Relaxed structures from a DFT study of the hcp Ru(0001) / 4 atomic planes of bcc Mo(110) / hcp Ru(0001) junction

They can include metastable forms and reference structures, such as a clean host or a free molecule. Learned potentials proposed many of the starting structures, and made any amorphous part.

One of the parted halves (Mo56Ru75), relaxed in r2SCAN with the first 30 atoms held:
131
Lattice="8.1371 0 0 1.4067 11.8082 0 0 0 42" pbc="T T F"
Ru 2.72 1.573 6.5
Ru 5.432 1.573 6.5
Ru 8.145 1.573 6.5
Ru 1.374 3.935 6.5
Ru 4.086 3.935 6.5
Ru 6.799 3.935 6.5
Ru 2.74 6.297 6.5
Ru 5.452 6.297 6.5
Ru 8.165 6.297 6.5
Ru 1.394 8.658 6.5
Ru 4.106 8.658 6.5
Ru 6.819 8.658 6.5
Ru 2.76 11.02 6.5
Ru 5.473 11.02 6.5
Ru 8.185 11.02 6.5
Ru 2.712 0.001 8.624
Ru 5.424 0.001 8.624
Ru 8.136 0.001 8.624
Ru 1.366 2.363 8.624
Ru 4.078 2.363 8.624
Ru 6.79 2.363 8.624
Ru 2.732 4.724 8.624
Ru 5.444 4.724 8.624
Ru 8.157 4.724 8.624
Ru 1.386 7.086 8.624
Ru 4.098 7.086 8.624
Ru 6.81 7.086 8.624
Ru 2.752 9.448 8.624
Ru 5.464 9.448 8.624
Ru 8.177 9.448 8.624
Ru 2.707 1.57 10.738
Ru 5.422 1.574 10.734
Ru 8.128 1.561 10.732
Ru 1.377 3.935 10.735
Ru 4.095 3.942 10.748
Ru 6.811 3.95 10.741
Ru 2.749 6.304 10.75
Ru 2.747 11.014 10.744
Ru 5.466 11.02 10.743
Ru 5.465 6.305 10.764
Ru 8.179 6.312 10.753
Ru 1.394 8.663 10.754
Ru 4.109 8.661 10.751
Ru 6.82 8.656 10.766
Ru 8.168 11.01 10.756
Ru 1.331 2.336 12.843
Ru 4.053 2.354 12.822
Ru 6.773 2.376 12.835
Ru 2.752 4.719 12.849
Ru 4.082 11.804 12.84
Ru 5.396 0.021 12.868
Ru 5.477 4.722 12.852
Ru 8.2 4.749 12.861
Ru 1.413 7.106 12.885
Ru 4.12 7.096 12.875
Ru 6.842 7.078 12.894
Ru 8.171 9.428 12.91
Ru 2.742 9.456 12.877
Ru 5.463 9.465 12.89
Ru 9.506 11.779 12.867
Ru 8.033 1.506 14.936
Ru 5.387 1.671 14.942
Ru 1.456 3.861 14.932
Ru 2.636 1.555 14.975
Ru 4.129 3.965 14.968
Ru 6.886 3.97 14.959
Ru 2.835 6.238 14.986
Ru 5.469 6.243 15.028
Ru 6.78 8.588 15.044
Ru 4.144 8.659 15.001
Ru 2.721 11.025 15.035
Ru 8.063 10.979 15.025
Ru 5.428 11.084 14.976
Ru 8.276 6.288 15.051
Ru 1.432 8.658 15.068
Mo 3.339 2.733 17.211
Mo 2.535 0.145 17.253
Mo 5.497 0.938 17.286
Mo 0.467 1.947 17.271
Mo 6.205 3.506 17.269
Mo 1.121 4.493 17.286
Mo 4.139 5.304 17.292
Mo 7.096 6.089 17.275
Mo 2.001 6.968 17.293
Mo 5.068 7.797 17.308
Mo 8.106 8.646 17.269
Mo 2.981 9.447 17.278
Mo 6.015 10.267 17.3
Mo 9.127 11.197 17.271
Mo 3.968 0.61 19.523
Mo 6.977 1.457 19.509
Mo 1.838 2.312 19.518
Mo 4.816 3.138 19.519
Mo 7.815 3.994 19.513
Mo 2.681 4.841 19.529
Mo 5.683 5.667 19.537
Mo 8.688 6.543 19.54
Mo 6.59 8.195 19.546
Mo 1.466 9.066 19.542
Mo 4.486 9.893 19.55
Mo 7.508 10.72 19.538
Mo 2.378 11.59 19.53
Mo 3.568 7.373 19.552
Mo 2.451 0.199 21.78
Mo 5.457 1.035 21.775
Mo 0.323 1.888 21.777
Mo 3.328 2.725 21.769
Mo 6.329 3.563 21.778
Mo 1.194 4.415 21.778
Mo 4.203 5.253 21.782
Mo 7.207 6.095 21.793
Mo 2.077 6.945 21.797
Mo 5.09 7.784 21.798
Mo 8.099 8.633 21.803
Mo 2.968 9.478 21.797
Mo 5.98 10.316 21.792
Mo 8.989 11.167 21.791
Mo 3.942 0.624 23.941
Mo 6.95 1.463 23.939
Mo 1.819 2.306 23.936
Mo 4.831 3.143 23.935
Mo 7.839 3.988 23.941
Mo 2.706 4.825 23.943
Mo 5.712 5.669 23.942
Mo 8.719 6.522 23.949
Mo 3.585 7.361 23.948
Mo 7.473 10.741 23.947
Mo 2.344 11.588 23.942
Mo 6.592 8.205 23.951
Mo 1.461 9.057 23.953
Mo 4.466 9.899 23.951

One of the parted halves (Ru75), relaxed in r2SCAN with the first 30 atoms held:
75
Lattice="8.1371 0 0 1.4067 11.8082 0 0 0 42" pbc="T T F"
Ru 2.107 2.092 32.678
Ru 4.82 2.092 32.678
Ru 7.532 2.092 32.678
Ru 0.761 4.453 32.678
Ru 3.473 4.453 32.678
Ru 6.186 4.453 32.678
Ru 2.127 6.815 32.678
Ru 4.84 6.815 32.678
Ru 7.552 6.815 32.678
Ru 3.494 9.177 32.678
Ru 6.206 9.177 32.678
Ru 8.918 9.177 32.678
Ru 2.148 11.538 32.678
Ru 4.86 11.538 32.678
Ru 7.572 11.538 32.678
Ru 0.749 1.303 34.802
Ru 3.462 1.303 34.802
Ru 6.174 1.303 34.802
Ru 2.115 3.664 34.802
Ru 4.828 3.664 34.802
Ru 7.54 3.664 34.802
Ru 0.769 6.026 34.802
Ru 3.482 6.026 34.802
Ru 6.194 6.026 34.802
Ru 2.136 8.388 34.802
Ru 4.848 8.388 34.802
Ru 7.56 8.388 34.802
Ru 3.502 10.749 34.802
Ru 6.214 10.749 34.802
Ru 8.927 10.749 34.802
Ru 0.751 1.3 26.371
Ru 3.464 1.299 26.37
Ru 6.175 1.299 26.37
Ru 2.117 3.66 26.37
Ru 4.829 3.662 26.37
Ru 7.542 3.662 26.37
Ru 0.771 6.022 26.371
Ru 3.484 6.023 26.37
Ru 6.196 6.022 26.371
Ru 2.138 8.384 26.37
Ru 4.85 8.384 26.371
Ru 7.562 8.385 26.37
Ru 3.503 10.746 26.37
Ru 6.216 10.747 26.371
Ru 8.929 10.745 26.37
Ru 2.107 2.091 28.411
Ru 4.82 2.091 28.411
Ru 7.532 2.091 28.412
Ru 0.761 4.453 28.412
Ru 3.474 4.453 28.412
Ru 6.186 4.453 28.412
Ru 2.128 6.814 28.412
Ru 4.84 6.814 28.412
Ru 7.553 6.815 28.412
Ru 3.494 9.176 28.412
Ru 6.206 9.176 28.412
Ru 8.918 9.176 28.411
Ru 2.148 11.537 28.412
Ru 4.86 11.537 28.412
Ru 7.573 11.538 28.412
Ru 0.75 1.301 30.554
Ru 3.462 1.301 30.553
Ru 6.174 1.301 30.554
Ru 2.116 3.663 30.554
Ru 4.828 3.663 30.554
Ru 7.541 3.663 30.554
Ru 0.77 6.025 30.554
Ru 3.482 6.024 30.554
Ru 6.195 6.025 30.553
Ru 2.136 8.386 30.553
Ru 4.849 8.386 30.554
Ru 7.561 8.386 30.553
Ru 3.503 10.748 30.554
Ru 6.215 10.748 30.554
Ru 8.928 10.748 30.553
